Relaxed structures from a DFT study of a Si dangling bond (backed by two Ge and one Si) near the interface of HfO2/SiO2 on Si0.75Ge0.25(001) strained to Si

They can include metastable forms and reference structures, such as a clean host or a free molecule. Learned potentials proposed many of the starting structures, and made any amorphous part.

A reaction's end (Ge22H5Hf33O130Si100, charge -1), relaxed in r2SCAN:
290
Lattice="10.8885 0 0 0 10.8885 0 1.0626 -0.3853 38.1647" pbc="T T T"
O 2.982 2.567 0.037
O 8.347 8.086 0.139
Si 4.084 3.788 0.222
Si 9.501 9.238 0.241
Si 2.032 7.086 0.318
Si 7.176 6.998 0.429
Si 3.99 9.505 0.449
Si 7.475 1.772 0.523
Si 9.064 3.556 0.551
Si 8.497 -0.001 1.644
Ge 2.603 0.169 1.57
Si 3.067 5.451 1.622
Si 0.274 8.122 1.557
Si 5.652 2.691 1.671
Ge 5.556 8.192 1.658
Ge 10.903 2.731 1.835
Ge 8.247 5.391 1.769
Si 4.24 1.258 2.955
Ge 1.567 4.169 3.033
Si 9.819 6.747 2.979
Si 1.603 9.46 3.034
Ge 7.026 9.565 3.011
Si 4.356 6.731 3.115
Si 9.789 1.184 3.191
Si 6.92 4.018 3.164
Si 5.619 0.006 4.401
Si 8.377 2.641 4.437
Ge 2.953 2.679 4.378
Si 2.933 8.097 4.413
Ge 8.421 8.115 4.376
Si 5.66 5.404 4.538
Si 0.214 5.469 4.464
Si 0.29 10.75 4.503
Si 1.591 1.321 5.819
Si 6.993 1.313 5.777
Si 9.748 4.041 5.793
Si 4.258 4.053 5.815
Si 1.583 6.789 5.804
Si 7.05 6.779 5.837
Si 4.301 9.486 5.784
Si 9.75 9.471 5.814
Si 2.976 -0.009 7.175
Ge 8.366 -0.044 7.171
Si 0.219 2.682 7.182
Ge 5.626 2.669 7.162
Ge 2.913 5.417 7.206
Si 8.42 5.422 7.184
Si 5.669 8.144 7.188
Ge 11.083 8.098 7.201
Si 4.305 1.318 8.6
Si 9.748 1.323 8.553
Si 1.551 4.044 8.584
Ge 7.008 4.074 8.557
Si 9.733 6.746 8.62
Si 4.326 6.771 8.569
Ge 1.581 9.525 8.563
Si 7.018 9.484 8.588
Si 11.051 -0.043 9.936
Si 2.962 2.736 9.926
Si 5.699 -0.019 9.954
Ge 8.367 2.656 9.968
Si 5.644 5.421 9.966
Si 11.105 5.398 9.974
Ge 2.973 8.132 9.975
Si 8.373 8.134 9.965
Si 1.565 1.346 11.161
Si 9.708 4.067 11.306
Si 1.571 6.764 11.345
Si 6.995 6.784 11.309
Si 4.38 9.519 11.308
Si 7.011 1.299 11.415
Si 4.32 4.066 11.377
Si 9.707 9.498 11.373
Ge 2.969 0.059 12.537
Ge 11.066 2.615 12.566
Ge 8.343 5.431 12.714
Si 2.987 5.49 12.72
Si 11.107 8.137 12.704
Si 8.348 -0.066 12.817
Si 5.672 2.686 12.785
Ge 5.69 8.149 12.764
Ge 1.571 4.031 13.902
Si 1.652 9.553 13.906
Si 4.298 1.288 14.102
Si 9.777 1.278 14.088
Si 9.752 6.806 14.098
Si 6.992 4.062 14.183
Si 4.243 6.873 14.201
Ge 7.04 9.482 14.364
Si 2.649 2.463 15.247
Si 0.555 0.141 15.323
Si 8.722 2.933 15.338
Si 10.929 5.171 15.251
Si 3.267 8.729 15.38
Si 5.064 10.374 15.426
Si 5.846 5.726 15.458
Si 8.257 7.795 15.635
O 1.58 1.339 15.776
O 9.831 4.06 15.831
O 7.073 6.708 15.921
H 0.81 5.781 16.358
O 3.078 3.275 16.591
O 8.185 2.164 16.684
O 11.195 10.214 16.736
H 5.304 -0.09 16.837
O 5.102 5.388 16.876
O 2.487 8.616 16.86
O 8.908 8.052 17.131
Si 1.283 9.33 17.702
Si 2.606 3.352 18.131
O 6.498 3.561 18.058
Si 7.868 2.705 18.171
O 10.031 5.88 18.17
O 1.082 3.948 18.253
Si 5.317 4.642 18.28
Si 9.791 7.472 18.366
O 11.227 8.214 18.403
O 9.241 3.436 18.681
O 2.695 1.871 18.752
O 3.838 4.188 18.81
Si 10.514 4.465 18.816
O 1.957 10.234 18.868
O 7.432 1.5 19.133
O 5.938 5.581 19.449
Si 2.066 0.736 19.693
O 9.002 7.721 19.794
O 0.567 1.272 20.05
O 6.663 10.068 20.144
Si 7.527 0.543 20.414
O 10.739 4.729 20.387
O 9.124 0.259 20.595
O 2.924 0.561 21.047
Si 6.384 5.194 20.959
Si 10.386 1.035 21.211
O 7.829 4.538 21.231
Si 9.197 7.991 21.382
Hf 5.994 8.801 21.475
O 5.282 4.161 21.592
O 6.381 6.666 21.663
O 10.364 8.959 21.737
O 7.075 1.209 21.807
O 3.247 5.761 21.814
Hf 9.714 4.466 21.984
O 4.136 8.235 22.02
O 10.026 2.42 22.055
O 9.326 6.584 22.241
O 7.857 8.573 22.211
O 2.849 3.143 22.319
Si 3.884 4.369 22.343
O 1.54 7.697 22.306
O 11.036 0.284 22.495
Si 3.007 7.19 22.518
O 5.385 10.283 22.734
Hf 3.145 1.037 22.951
O 11.288 4.821 23.297
Hf 0.686 9.239 23.279
O 2.577 9.954 23.447
Hf 7.581 6.646 23.486
Hf 6.574 0.854 23.694
O 4.903 1.969 23.734
O 1.583 1.819 23.886
O 3.833 4.607 24
O 6.464 5.019 23.961
Hf 10.428 1.545 24.115
O 8.855 4.874 24.105
O 8.403 1.99 24.156
O 3.344 7.216 24.194
O 5.874 7.63 24.179
Hf 1.838 3.835 24.325
Hf 4.431 9.202 24.281
O 11.458 7.838 24.814
Hf 10.425 6.044 24.883
O 8.728 7.471 24.932
O 10.624 10.604 24.883
Hf 5.032 5.934 25.127
O 6.209 10.158 25.051
O 3.707 0.351 25.198
Hf 7.496 3.617 25.156
O 10.993 3.084 25.405
O 1.376 5.49 25.616
O 6.577 1.683 25.697
Hf 4.538 2.213 25.869
O 2.713 3.02 26.048
O 5.582 4.025 26.068
Hf 2.151 7.327 26.165
O 3.709 8.785 26.181
O 6.694 6.289 26.455
O 3.757 6.035 26.654
O 8.589 9.79 26.671
O 9.786 6.016 26.753
Hf 6.801 -0.229 26.918
Hf 8.292 7.607 26.928
Hf 10.51 10.431 26.941
O 1.444 0.786 26.982
O 7.993 3.778 27.043
O 1.274 9.132 27.016
Hf 3.006 10.487 27.05
O 9.913 1.467 27.176
Hf 0.934 2.728 27.311
O 4.689 0.898 27.49
O 6.489 8.821 27.698
Hf 6.507 4.936 28.028
O 1.946 6.922 28.222
O 9.967 7.97 28.161
O 7.265 1.159 28.334
O 10.386 3.937 28.333
Hf 8.876 2.519 28.523
O 2.238 3.807 28.462
O 4.903 3.688 28.578
Hf 3.376 5.484 28.646
O 8.013 6.203 28.68
Hf 9.946 5.874 28.899
O 5.223 6.399 28.991
O 2.753 9.752 29.014
O 10.608 10.353 29.016
Hf 0.822 8.528 29.133
Hf 5.599 1.915 29.344
O 0.91 1.888 29.463
O 7.295 3.498 29.538
Hf 5.769 8.335 29.534
O 5.422 10.503 29.785
O 3.73 1.537 30.013
Hf 2.34 2.98 30.346
O 11.062 6.951 30.253
O 9.276 1.914 30.414
O 2.905 5.114 30.527
O 7.384 8.216 30.51
Hf 3.625 10.39 30.648
Hf 10.887 0.511 30.724
O 9.52 4.713 30.837
O 4.394 8.489 31.011
O 0.875 9.379 31.036
O 5.83 2.555 31.365
Hf 7.913 3.275 31.546
O 1.946 0.881 31.684
O 1.016 3.704 31.777
Si 10.546 4.539 32.066
Si 7.7 8.416 32.084
O 3.465 3.385 32.228
O 7.058 4.963 32.213
Hf 11.148 7.896 32.314
O 9.869 0.122 32.411
O 2.372 7.229 32.389
O 9.156 7.845 32.351
O 7.457 9.966 32.444
Si 4.817 2.623 32.649
Hf 2.486 5.201 32.612
O 7.776 1.711 32.739
O 11.215 5.829 32.759
O 3.182 9.856 32.804
O 6.476 7.615 32.889
O 4.26 1.117 32.965
Si 8.394 0.264 33.061
Si 2.736 0.5 33.083
O 9.666 3.641 33.137
O 4.701 5.966 33.068
Hf 4.033 7.971 33.097
Si 6.349 5.962 33.235
O 5.443 3.33 33.973
O 11.158 8.744 34.095
O 1.868 0.842 34.353
O 2.453 5.23 34.562
O 8.258 0.081 34.679
O 7.137 5.877 34.656
Si 9.914 3.481 34.809
O 3.383 7.657 34.935
O 11.468 2.984 35.036
Si 1.897 2.051 35.444
O 8.755 2.522 35.352
O 3.465 2.569 35.376
O 9.579 4.947 35.368
O 9.22 7.496 35.395
Si 5.099 2.795 35.505
Si 10.728 8.144 35.534
O 6.175 1.556 35.61
Si 8.441 6.092 35.623
Si 2.43 6.484 35.591
Si 7.788 1.249 35.7
O 11.788 6.96 35.827
O 5.44 3.766 36.766
O 10.819 9.184 36.798
O 1.739 1.401 36.903
O 2.875 5.954 37.046
O 7.847 5.992 37.123
O 8.119 0.803 37.199
H 10.631 3.526 37.367
H 5.778 9.681 37.433
H 2.198 3.679 37.704
O 4.054 7.939 38.037
Si 2.404 2.266 38.149

A reaction's end (Ge22H5Hf33O130Si100, charge -1), relaxed in r2SCAN:
290
Lattice="10.8885 0 0 0 10.8885 0 1.0626 -0.3853 38.1647" pbc="T T T"
O 2.827 2.78 0.077
O 7.998 8.561 0.136
Si 4.024 3.889 0.242
Si 7.697 6.929 0.158
Si 9.415 9.374 0.185
Si 1.609 1.728 0.34
Si 1.957 7.078 0.313
Si 4.122 9.318 0.344
Si 7.489 1.834 0.528
Si 9.132 3.582 0.538
Ge 2.841 0.025 1.545
Ge 5.708 7.984 1.518
Si 0.151 8.136 1.475
Si 5.64 2.789 1.627
Si 8.487 0.098 1.696
Si 3.043 5.533 1.661
Ge 0.07 2.737 1.767
Ge 8.264 5.376 1.812
Ge 6.943 9.575 2.917
Si 4.262 1.379 2.952
Ge 1.532 4.221 3
Si 9.769 6.795 2.995
Si 1.458 9.526 2.951
Si 4.328 6.856 3.101
Si 9.737 1.336 3.211
Si 6.848 4.103 3.181
Ge 8.351 8.186 4.346
Si 5.595 0.031 4.362
Ge 2.903 2.748 4.366
Si 0.181 5.519 4.448
Si 2.867 8.211 4.356
Si 0.223 -0.035 4.476
Si 8.303 2.74 4.458
Si 5.583 5.497 4.536
Si 1.558 1.375 5.808
Si 6.943 1.361 5.758
Si 4.221 4.111 5.806
Si 9.703 4.118 5.795
Si 7.006 6.843 5.826
Si 1.545 6.864 5.763
Si 9.704 9.524 5.778
Si 4.245 9.559 5.759
Ge 8.326 0.008 7.146
Ge 5.584 2.718 7.15
Si 2.938 0.051 7.169
Si 11.066 2.741 7.164
Ge 2.873 5.491 7.178
Si 8.376 5.492 7.181
Si 5.619 8.205 7.165
Ge 11.036 8.153 7.172
Si 9.706 1.378 8.531
Ge 6.969 4.127 8.543
Ge 1.539 9.574 8.543
Si 4.264 1.378 8.594
Si 1.509 4.114 8.559
Si 4.288 6.829 8.553
Si 9.693 6.813 8.61
Si 6.973 9.542 8.566
Si 5.661 0.035 9.942
Si 11.008 0.01 9.915
Si 2.919 2.802 9.907
Ge 8.329 2.709 9.954
Si 5.604 5.476 9.951
Si 11.063 5.457 9.959
Ge 2.932 8.184 9.961
Si 8.328 8.195 9.952
Si 1.525 1.402 11.139
Si 9.672 4.119 11.293
Si 1.533 6.815 11.335
Si 6.956 6.836 11.296
Si 4.343 9.568 11.296
Si 6.974 1.351 11.403
Si 4.281 4.121 11.364
Si 9.666 9.554 11.359
Ge 2.928 0.113 12.516
Ge 11.03 2.666 12.553
Si 2.949 5.54 12.712
Ge 8.306 5.482 12.701
Si 11.067 8.19 12.689
Si 8.309 -0.015 12.808
Si 5.632 2.738 12.769
Ge 5.653 8.196 12.757
Ge 1.538 4.076 13.897
Si 1.618 9.601 13.888
Si 4.261 1.334 14.083
Si 9.744 1.325 14.077
Si 9.716 6.854 14.086
Si 6.958 4.107 14.168
Si 4.211 6.913 14.197
Ge 7.007 9.529 14.36
Si 2.618 2.505 15.24
Si 10.892 5.217 15.239
Si 0.522 0.183 15.313
Si 8.687 2.976 15.327
Si 3.233 8.771 15.361
Si 5.026 10.421 15.411
Si 5.818 5.761 15.456
Si 8.227 7.836 15.633
O 1.545 1.382 15.766
O 9.789 4.11 15.819
O 7.037 6.754 15.91
H 0.77 5.828 16.347
O 3.058 3.303 16.588
O 8.15 2.202 16.669
O 11.164 10.253 16.726
H 5.255 -0.036 16.822
O 2.45 8.649 16.837
O 5.1 5.402 16.882
O 8.878 8.073 17.134
Si 1.253 9.364 17.688
Si 2.584 3.377 18.129
O 6.458 3.546 18.084
Si 7.846 2.715 18.169
O 1.056 3.968 18.24
O 10.017 5.906 18.177
Si 5.299 4.654 18.288
Si 9.769 7.497 18.367
O 11.199 8.251 18.394
O 9.216 3.461 18.666
O 2.679 1.9 18.756
O 3.812 4.221 18.808
Si 10.492 4.484 18.813
O 1.944 10.261 18.85
O 7.45 1.488 19.122
O 5.934 5.585 19.457
Si 2.059 0.753 19.69
O 8.988 7.737 19.802
O 0.56 1.279 20.06
O 6.667 10.064 20.145
Si 7.53 0.541 20.413
O 10.726 4.726 20.386
O 9.125 0.25 20.607
O 2.923 0.563 21.04
Si 6.388 5.187 20.963
Si 10.385 1.029 21.224
O 7.832 4.527 21.232
Si 9.194 7.987 21.392
Hf 6.002 8.792 21.475
O 5.288 4.152 21.595
O 6.391 6.657 21.674
O 10.37 8.944 21.748
O 7.071 1.21 21.803
O 3.253 5.749 21.821
Hf 9.716 4.457 21.992
O 4.15 8.221 22.035
O 10.027 2.411 22.069
O 9.322 6.574 22.243
O 7.859 8.57 22.226
O 2.856 3.132 22.326
Si 3.892 4.357 22.35
O 1.551 7.688 22.31
O 11.037 0.271 22.503
Si 3.015 7.177 22.528
O 5.39 10.272 22.734
Hf 3.153 1.023 22.949
O 11.295 4.805 23.304
Hf 0.694 9.225 23.287
O 2.586 9.944 23.448
Hf 7.586 6.631 23.499
Hf 6.581 0.842 23.693
O 4.907 1.952 23.742
O 1.592 1.801 23.89
O 3.843 4.594 24.006
O 6.474 4.999 23.972
Hf 10.438 1.527 24.129
O 8.863 4.856 24.112
O 8.412 1.97 24.165
O 3.351 7.2 24.202
O 5.883 7.608 24.201
Hf 1.849 3.817 24.331
Hf 4.441 9.186 24.286
O 11.467 7.816 24.818
Hf 10.435 6.021 24.895
O 8.738 7.445 24.949
O 10.64 10.585 24.895
O 6.227 10.138 25.044
Hf 5.046 5.912 25.142
O 3.723 0.324 25.209
Hf 7.504 3.597 25.169
O 11.007 3.064 25.417
O 1.388 5.47 25.623
O 6.585 1.66 25.702
Hf 4.548 2.185 25.881
O 2.724 2.998 26.052
O 5.591 3.999 26.082
Hf 2.164 7.306 26.168
O 3.722 8.762 26.187
O 6.712 6.253 26.475
O 3.767 6.013 26.661
O 8.605 9.757 26.682
O 9.799 5.983 26.768
Hf 6.819 -0.258 26.914
Hf 8.305 7.574 26.946
O 1.461 0.761 26.998
O 1.287 9.106 27.022
Hf 10.525 10.403 26.954
O 8.005 3.745 27.056
Hf 3.024 10.46 27.064
O 9.93 1.438 27.179
Hf 0.95 2.701 27.32
O 4.701 0.869 27.503
O 6.492 8.8 27.701
Hf 6.522 4.901 28.053
O 1.963 6.898 28.225
O 9.981 7.937 28.174
O 7.277 1.118 28.342
O 10.399 3.899 28.349
Hf 8.887 2.479 28.53
O 2.253 3.783 28.468
O 4.917 3.653 28.607
Hf 3.392 5.463 28.652
O 8.032 6.164 28.705
Hf 9.965 5.838 28.915
O 5.241 6.374 28.998
O 2.774 9.718 29.021
O 10.629 10.324 29.03
Hf 0.843 8.498 29.136
Hf 5.613 1.866 29.367
O 0.939 1.855 29.495
Hf 5.778 8.32 29.543
O 7.314 3.453 29.551
O 5.424 10.476 29.811
O 3.74 1.494 30.038
O 11.09 6.917 30.257
O 9.293 1.866 30.418
Hf 2.373 2.96 30.353
O 2.918 5.101 30.53
O 7.408 8.23 30.5
Hf 10.916 0.477 30.747
Hf 3.618 10.352 30.676
O 9.561 4.656 30.873
O 4.402 8.455 31.019
O 0.924 9.346 31.039
O 5.864 2.486 31.389
Hf 7.95 3.223 31.551
O 1.963 0.838 31.75
O 1.072 3.668 31.798
Si 10.593 4.484 32.099
Si 7.733 8.396 32.077
O 3.519 3.364 32.211
O 7.072 4.915 32.162
O 9.188 7.814 32.326
Hf 11.184 7.855 32.31
O 9.893 0.099 32.431
O 2.406 7.201 32.422
O 7.489 9.934 32.481
Hf 2.534 5.17 32.62
Si 4.847 2.587 32.671
O 7.807 1.686 32.774
O 11.253 5.792 32.768
O 3.23 9.822 32.842
O 6.503 7.577 32.858
O 4.275 1.099 33.024
O 4.736 5.926 33.048
Si 8.423 0.237 33.093
Si 2.762 0.458 33.146
Hf 4.08 7.936 33.112
O 9.762 3.548 33.173
Si 6.387 5.921 33.193
O 5.447 3.311 34.001
O 11.195 8.77 34.054
O 1.933 0.762 34.457
O 2.494 5.172 34.572
O 7.221 5.825 34.578
O 8.278 0.067 34.713
Si 9.99 3.419 34.853
O 3.484 7.576 34.962
O 11.514 2.866 35.19
O 9.668 4.917 35.325
O 9.29 7.472 35.322
O 8.787 2.509 35.393
O 3.492 2.522 35.461
Si 5.117 2.793 35.54
Si 10.778 8.151 35.49
Si 1.961 1.943 35.589
Si 8.517 6.06 35.552
Si 2.477 6.433 35.591
Si 7.814 1.241 35.73
O 6.202 1.565 35.659
O 11.864 6.991 35.759
O 10.849 9.204 36.745
O 5.43 3.789 36.788
O 1.863 1.255 37.044
O 7.872 6.008 37.029
O 2.825 5.873 37.071
O 8.14 0.795 37.231
H 5.772 9.562 37.29
H 10.63 3.678 37.372
H 10.161 6.211 37.774
O 3.979 7.926 38.005

A reaction's end (Ge22H5Hf33O130Si100, charge -1), relaxed in r2SCAN:
290
Lattice="10.8885 0 0 0 10.8885 0 1.0626 -0.3853 38.1647" pbc="T T T"
O 2.68 2.868 0.15
O 8.29 8.149 0.073
Si 9.469 9.266 0.194
Si 1.615 1.648 0.288
Si 4.001 3.848 0.252
Si 2.005 7.074 0.306
Si 4.095 9.38 0.29
Si 7.154 7.029 0.392
Si 7.481 1.796 0.488
Si 9.083 3.581 0.48
H 0.507 1.871 1.22
Ge 2.89 0.042 1.542
Si 0.231 8.134 1.506
Si 8.537 0.055 1.62
Si 5.648 2.763 1.619
Si 3.119 5.543 1.637
Ge 8.232 5.427 1.689
Ge 5.589 8.22 1.664
Ge 10.38 3.328 2.425
Si 9.796 6.751 2.949
Si 4.322 1.353 2.963
Ge 1.651 4.22 2.998
Si 1.529 9.525 2.955
Ge 7.05 9.636 2.988
Si 6.899 4.1 3.123
Si 4.35 6.832 3.135
Si 9.728 1.232 3.231
Ge 8.429 8.158 4.343
Si 5.639 0.047 4.396
Ge 2.97 2.721 4.366
Si 8.358 2.746 4.419
Si 0.216 5.483 4.419
Si 2.911 8.217 4.374
Si 5.652 5.475 4.516
Si 0.277 10.825 4.468
Si 1.585 1.379 5.805
Si 6.966 1.425 5.769
Si 4.259 4.118 5.799
Si 9.736 4.112 5.791
Si 7.053 6.834 5.826
Si 1.542 6.875 5.759
Si 9.747 9.527 5.783
Si 4.29 9.559 5.774
Ge 8.354 0.03 7.125
Si 2.967 0.06 7.169
Si 0.203 2.749 7.168
Ge 5.593 2.737 7.177
Ge 2.897 5.504 7.155
Si 8.42 5.481 7.19
Si 5.662 8.201 7.166
Ge 11.066 8.169 7.192
Si 9.738 1.379 8.528
Si 1.544 4.118 8.549
Si 4.317 6.827 8.544
Si 4.279 1.386 8.605
Ge 6.997 4.136 8.554
Si 9.721 6.816 8.613
Ge 1.57 9.59 8.553
Si 7.015 9.553 8.554
Si 5.691 0.039 9.934
Si 11.035 0.019 9.923
Si 2.94 2.811 9.915
Si 8.361 8.206 9.949
Ge 8.36 2.711 9.954
Si 5.628 5.482 9.955
Si 11.095 5.458 9.953
Ge 2.963 8.186 9.956
Si 1.546 1.415 11.148
Si 9.702 4.124 11.292
Si 1.56 6.817 11.333
Si 6.982 6.848 11.292
Si 4.372 9.573 11.291
Si 7 1.354 11.402
Si 4.306 4.126 11.37
Si 9.694 9.56 11.366
Ge 2.955 0.118 12.513
Ge 11.051 2.674 12.562
Si 2.971 5.543 12.714
Ge 8.332 5.489 12.693
Si 11.094 8.191 12.69
Si 8.333 -0.01 12.81
Si 5.658 2.74 12.769
Ge 5.678 8.203 12.757
Ge 1.559 4.084 13.904
Si 1.644 9.605 13.886
Si 4.286 1.338 14.085
Si 9.764 1.331 14.081
Si 9.74 6.857 14.086
Si 6.985 4.114 14.162
Si 4.234 6.919 14.195
Ge 7.029 9.535 14.36
Si 2.638 2.506 15.239
Si 10.912 5.222 15.248
Si 0.543 0.186 15.31
Si 8.708 2.984 15.33
Si 3.255 8.774 15.363
Si 5.048 10.425 15.415
Si 5.84 5.764 15.451
Si 8.245 7.84 15.63
O 1.568 1.381 15.769
O 9.812 4.113 15.833
O 7.058 6.756 15.913
H 0.785 5.835 16.358
O 3.073 3.3 16.594
O 8.158 2.212 16.67
O 11.181 10.252 16.722
H 5.279 -0.032 16.826
O 2.466 8.646 16.839
O 5.12 5.398 16.877
O 8.892 8.078 17.136
Si 1.267 9.362 17.684
Si 2.592 3.38 18.13
O 6.462 3.541 18.102
Si 7.854 2.715 18.171
O 1.064 3.968 18.245
O 10.026 5.908 18.183
Si 5.305 4.655 18.284
Si 9.78 7.5 18.366
O 11.211 8.253 18.398
O 9.22 3.462 18.677
O 2.686 1.906 18.767
O 3.817 4.228 18.809
Si 10.499 4.484 18.813
O 1.955 10.261 18.848
O 7.464 1.482 19.121
O 5.935 5.589 19.457
Si 2.06 0.752 19.687
O 8.995 7.737 19.802
O 0.557 1.273 20.054
O 6.664 10.062 20.145
Si 7.529 0.538 20.412
O 10.729 4.724 20.39
O 9.122 0.241 20.62
O 2.918 0.56 21.042
Si 6.379 5.183 20.962
Si 10.386 1.024 21.221
O 7.824 4.526 21.238
Si 9.188 7.983 21.393
Hf 5.994 8.787 21.468
O 5.278 4.148 21.593
O 6.377 6.651 21.678
O 7.063 1.208 21.801
O 3.243 5.746 21.822
O 10.356 8.945 21.763
Hf 9.711 4.454 21.986
O 4.143 8.218 22.046
O 10.025 2.406 22.068
O 9.316 6.571 22.246
O 7.847 8.561 22.223
O 2.844 3.129 22.326
Si 3.881 4.353 22.347
O 1.543 7.686 22.311
O 11.048 0.272 22.499
Si 3.006 7.172 22.53
O 5.388 10.263 22.733
Hf 3.14 1.02 22.947
O 11.285 4.802 23.307
Hf 0.688 9.223 23.29
Hf 7.575 6.622 23.495
O 2.581 9.94 23.452
Hf 6.572 0.837 23.688
O 4.896 1.945 23.739
O 1.585 1.801 23.897
O 3.833 4.587 24.006
O 6.463 4.993 23.976
Hf 10.429 1.527 24.12
O 8.853 4.851 24.113
O 8.402 1.966 24.164
O 3.339 7.192 24.205
O 5.873 7.6 24.206
Hf 1.839 3.815 24.332
Hf 4.434 9.179 24.283
O 11.456 7.813 24.821
Hf 10.423 6.018 24.893
O 8.724 7.439 24.949
O 10.627 10.585 24.89
O 6.216 10.133 25.045
Hf 5.033 5.906 25.142
O 3.712 0.322 25.213
Hf 7.496 3.591 25.169
O 10.992 3.061 25.417
O 1.374 5.466 25.626
O 6.574 1.656 25.701
Hf 4.536 2.182 25.877
O 2.712 2.996 26.056
O 5.581 3.994 26.085
Hf 2.152 7.301 26.168
O 3.711 8.758 26.186
O 6.696 6.252 26.479
O 3.754 6.006 26.664
O 8.595 9.753 26.681
O 9.784 5.978 26.767
Hf 6.809 -0.261 26.912
Hf 8.291 7.569 26.944
Hf 10.514 10.402 26.946
O 1.448 0.758 26.998
O 1.274 9.102 27.023
O 7.991 3.74 27.059
Hf 3.013 10.457 27.061
O 9.916 1.434 27.183
Hf 0.933 2.697 27.317
O 4.687 0.87 27.504
O 6.482 8.798 27.706
Hf 6.505 4.897 28.049
O 1.946 6.89 28.227
O 9.965 7.928 28.177
O 7.261 1.116 28.343
O 10.383 3.896 28.354
Hf 8.871 2.476 28.533
O 2.235 3.773 28.472
O 4.9 3.652 28.605
Hf 3.374 5.451 28.652
O 8.015 6.156 28.704
Hf 9.948 5.834 28.912
O 5.219 6.369 29.002
O 2.763 9.709 29.02
O 10.612 10.316 29.025
Hf 0.826 8.491 29.134
Hf 5.593 1.863 29.361
O 0.913 1.851 29.49
Hf 5.755 8.311 29.54
O 7.295 3.452 29.555
O 5.408 10.473 29.811
O 3.72 1.495 30.036
O 11.068 6.911 30.261
O 9.273 1.863 30.423
Hf 2.343 2.951 30.357
O 2.892 5.088 30.533
O 7.375 8.188 30.509
Hf 10.892 0.47 30.737
Hf 3.604 10.35 30.672
O 9.533 4.649 30.889
O 4.392 8.455 31.031
O 0.903 9.34 31.037
O 5.842 2.486 31.386
Hf 7.922 3.227 31.552
O 1.939 0.837 31.732
O 1.039 3.661 31.811
Si 10.564 4.484 32.116
Si 7.703 8.383 32.081
O 3.491 3.358 32.218
O 7.051 4.912 32.197
O 9.163 7.817 32.337
Hf 11.157 7.849 32.303
O 9.872 0.074 32.422
O 2.383 7.19 32.405
O 7.457 9.931 32.448
Hf 2.505 5.162 32.622
Si 4.822 2.579 32.664
O 7.797 1.681 32.768
O 11.228 5.793 32.777
O 3.192 9.816 32.838
O 6.487 7.571 32.89
O 4.249 1.088 33.008
Si 8.399 0.223 33.071
Si 2.732 0.456 33.129
O 4.71 5.925 33.075
Hf 4.04 7.931 33.115
O 9.725 3.583 33.213
Si 6.36 5.917 33.225
O 5.428 3.295 33.994
O 11.184 8.71 34.075
O 1.89 0.768 34.428
O 2.448 5.169 34.575
O 7.176 5.811 34.627
O 8.251 0.032 34.688
Si 9.951 3.415 34.885
O 3.404 7.585 34.958
O 11.487 2.87 35.185
O 3.47 2.5 35.445
O 8.765 2.467 35.396
O 9.599 4.885 35.44
O 9.25 7.444 35.354
Si 5.095 2.756 35.523
Si 10.745 8.116 35.511
O 6.171 1.517 35.624
Si 1.931 1.939 35.566
Si 8.46 6.051 35.614
Si 2.432 6.421 35.604
Si 7.784 1.199 35.71
O 11.804 6.939 35.834
O 10.822 9.187 36.749
O 5.407 3.717 36.791
O 1.848 1.234 37.01
O 2.84 5.868 37.069
O 7.804 6.026 37.09
O 8.091 0.737 37.209
H 5.818 9.556 37.245
H 10.861 3.526 37.39
O 4.026 7.917 37.958
